Relaxed structures from a DFT study of one In atom on free-standing graphene with a divacancy whose 4 rim atoms are replaced by N

They can include metastable forms and reference structures, such as a clean host or a free molecule. Learned potentials proposed many of the starting structures, and made any amorphous part.

A slab (C66InN4, net moment 1 μB), relaxed in r2SCAN+rVV10:
71
Lattice="14.7285 0 0 -7.3642 12.7552 0 0 0 14" pbc="T T F"
C 3.081 3.922 6.198
C 5.539 3.898 6.228
C 1.854 4.63 6.196
C 4.309 4.612 6.184
C 6.768 4.595 6.25
C 1.837 6.039 6.184
C 4.297 6.022 6.172
C 6.756 6.008 6.239
C 0.605 6.747 6.227
C 3.065 6.733 6.173
C 5.524 6.716 6.202
C 3.052 8.144 6.209
C 5.507 8.125 6.235
C 4.281 8.833 6.239
C 4.307 1.792 6.308
C 6.769 1.77 6.323
C 3.085 2.514 6.273
C 5.542 2.485 6.279
C 8.011 2.468 6.338
C 0.632 3.93 6.268
C 8 3.883 6.308
C -0.603 4.627 6.298
C 9.232 4.582 6.333
C -3.068 6.022 6.336
C -0.621 6.043 6.27
C 9.215 6.007 6.32
C -1.854 6.749 6.312
C 7.982 6.712 6.29
C 10.429 6.733 6.342
C 7.964 8.128 6.33
C -1.871 8.173 6.335
C 0.593 8.16 6.256
C 6.728 8.825 6.312
C -0.639 8.872 6.315
C 1.823 8.857 6.25
C 4.276 10.241 6.32
C -0.65 10.287 6.348
C 1.819 10.27 6.307
C 0.592 10.985 6.339
C 3.054 10.962 6.344
C 9.222 0.34 6.386
C 4.279 0.381 6.382
C 6.747 0.356 6.353
C 1.878 1.803 6.382
C 9.247 1.756 6.393
C 10.5 2.441 6.431
C 0.62 2.529 6.379
C -1.812 3.897 6.37
C 10.466 3.868 6.381
C 11.68 4.598 6.36
C -4.319 8.158 6.373
C -3.105 8.887 6.388
C 9.173 8.858 6.394
C 6.74 10.225 6.425
C -3.139 10.315 6.435
C -1.886 11 6.395
C 5.483 10.951 6.428
C -1.86 12.415 6.377
C 0.614 12.4 6.361
C 3.083 12.374 6.406
C 11.714 0.276 6.505
N 1.868 0.462 6.541
C 11.749 1.72 6.504
N -0.536 1.85 6.539
C 12.982 2.472 6.479
C -5.621 10.284 6.501
C -4.387 11.036 6.506
C -4.353 12.48 6.486
N 7.898 10.905 6.572
N 5.493 12.294 6.573
In 0.005 0.013 7.828

A slab (C66InN4, net moment 1 μB), relaxed in r2SCAN+rVV10:
71
Lattice="14.7285 0 0 -7.3642 12.7552 0 0 0 14" pbc="T T F"
In 7.352 12.74 6.167
N 1.868 0.462 7.417
N -0.537 1.85 7.423
C 11.714 0.275 7.518
C 11.749 1.72 7.492
C 12.982 2.472 7.492
C -5.621 10.284 7.511
C -3.139 10.315 7.542
N 7.897 10.906 7.461
C -4.388 11.036 7.478
N 5.494 12.294 7.466
C -4.353 12.48 7.481
C 9.222 0.341 7.62
C 4.279 0.382 7.58
C 6.747 0.356 7.627
C 1.878 1.804 7.564
C 4.307 1.793 7.65
C 9.247 1.756 7.604
C 10.5 2.441 7.562
C 0.621 2.53 7.565
C -1.811 3.898 7.588
C 10.467 3.869 7.603
C -0.603 4.628 7.647
C 11.68 4.598 7.608
C -3.067 6.023 7.631
C -1.853 6.749 7.646
C 10.429 6.734 7.644
C -4.318 8.158 7.617
C -1.87 8.173 7.631
C -3.105 8.887 7.588
C 9.173 8.858 7.619
C 6.741 10.227 7.626
C -0.649 10.288 7.633
C -1.885 11 7.58
C 5.484 10.953 7.627
C -1.86 12.416 7.595
C 0.614 12.4 7.635
C 3.083 12.375 7.619
C 6.769 1.771 7.657
C 3.086 2.515 7.675
C 5.542 2.486 7.692
C 8.011 2.468 7.652
C 0.633 3.931 7.673
C 8.001 3.884 7.687
C 9.232 4.583 7.66
C -0.62 6.044 7.68
C 9.216 6.007 7.68
C 0.605 6.747 7.736
C 7.983 6.712 7.73
C 7.965 8.128 7.7
C 0.594 8.161 7.724
C 6.73 8.826 7.737
C -0.639 8.872 7.659
C 4.276 10.242 7.734
C 1.819 10.271 7.711
C 0.592 10.985 7.658
C 3.054 10.963 7.693
C 3.081 3.923 7.758
C 5.539 3.899 7.755
C 1.855 4.631 7.754
C 4.309 4.612 7.795
C 6.768 4.595 7.75
C 1.837 6.04 7.784
C 4.297 6.022 7.833
C 6.757 6.009 7.78
C 3.065 6.733 7.826
C 5.525 6.717 7.826
C 3.052 8.144 7.814
C 5.507 8.126 7.814
C 4.281 8.834 7.81
C 1.823 8.857 7.758

A slab (C66N4), relaxed in r2SCAN+rVV10:
70
Lattice="14.7285 0 0 -7.3642 12.7552 0 0 0 14" pbc="T T F"
C 9.218 0.342 6.999
C 11.712 0.272 6.988
N 1.867 0.431 6.982
C 4.285 0.379 6.995
C 6.751 0.355 7.002
C 11.742 1.724 6.99
N -0.562 1.833 6.982
C 1.868 1.751 6.988
C 4.304 1.79 7
C 6.77 1.772 7.006
C 9.244 1.752 7.001
C 10.504 2.438 6.997
C 0.58 2.494 6.988
C 3.08 2.498 6.999
C 5.543 2.487 7.008
C 8.01 2.466 7.007
C 12.984 2.475 6.988
C -1.816 3.902 6.995
C 0.622 3.918 6.998
C 3.077 3.911 7.008
C 5.537 3.896 7.014
C 7.999 3.885 7.011
C 10.468 3.873 7.001
C -0.604 4.623 7
C 1.846 4.622 7.008
C 4.303 4.608 7.016
C 6.769 4.595 7.015
C 9.233 4.585 7.007
C 11.677 4.601 6.999
C -3.07 6.025 7.002
C -0.62 6.045 7.007
C 1.837 6.032 7.015
C 4.295 6.023 7.018
C 6.758 6.011 7.014
C 9.215 6.006 7.006
C 0.603 6.744 7.014
C 3.066 6.732 7.018
C 5.524 6.724 7.015
C 7.981 6.711 7.008
C 10.431 6.731 7.002
C -1.853 6.75 7.005
C 3.059 8.148 7.015
C 5.515 8.134 7.008
C 7.966 8.132 7
C -4.316 8.155 6.999
C -1.871 8.171 7.006
C 0.592 8.161 7.014
C 4.284 8.844 7.008
C 6.74 8.838 6.999
C -3.107 8.883 7
C -0.638 8.871 7.01
C 1.824 8.86 7.014
C 9.177 8.854 6.995
C -5.623 10.28 6.988
C -3.142 10.317 6.997
C -0.648 10.29 7.006
C 1.819 10.269 7.007
C 4.282 10.257 6.999
C 6.781 10.261 6.989
N 7.924 10.922 6.983
C -4.381 11.032 6.99
C -1.883 11.004 7
C 0.591 10.984 7.005
C 3.058 10.966 7
C 5.494 11.005 6.989
N 5.495 12.325 6.983
C -1.857 12.414 6.999
C 0.611 12.4 7.002
C 3.077 12.376 6.995
C -4.35 12.484 6.988
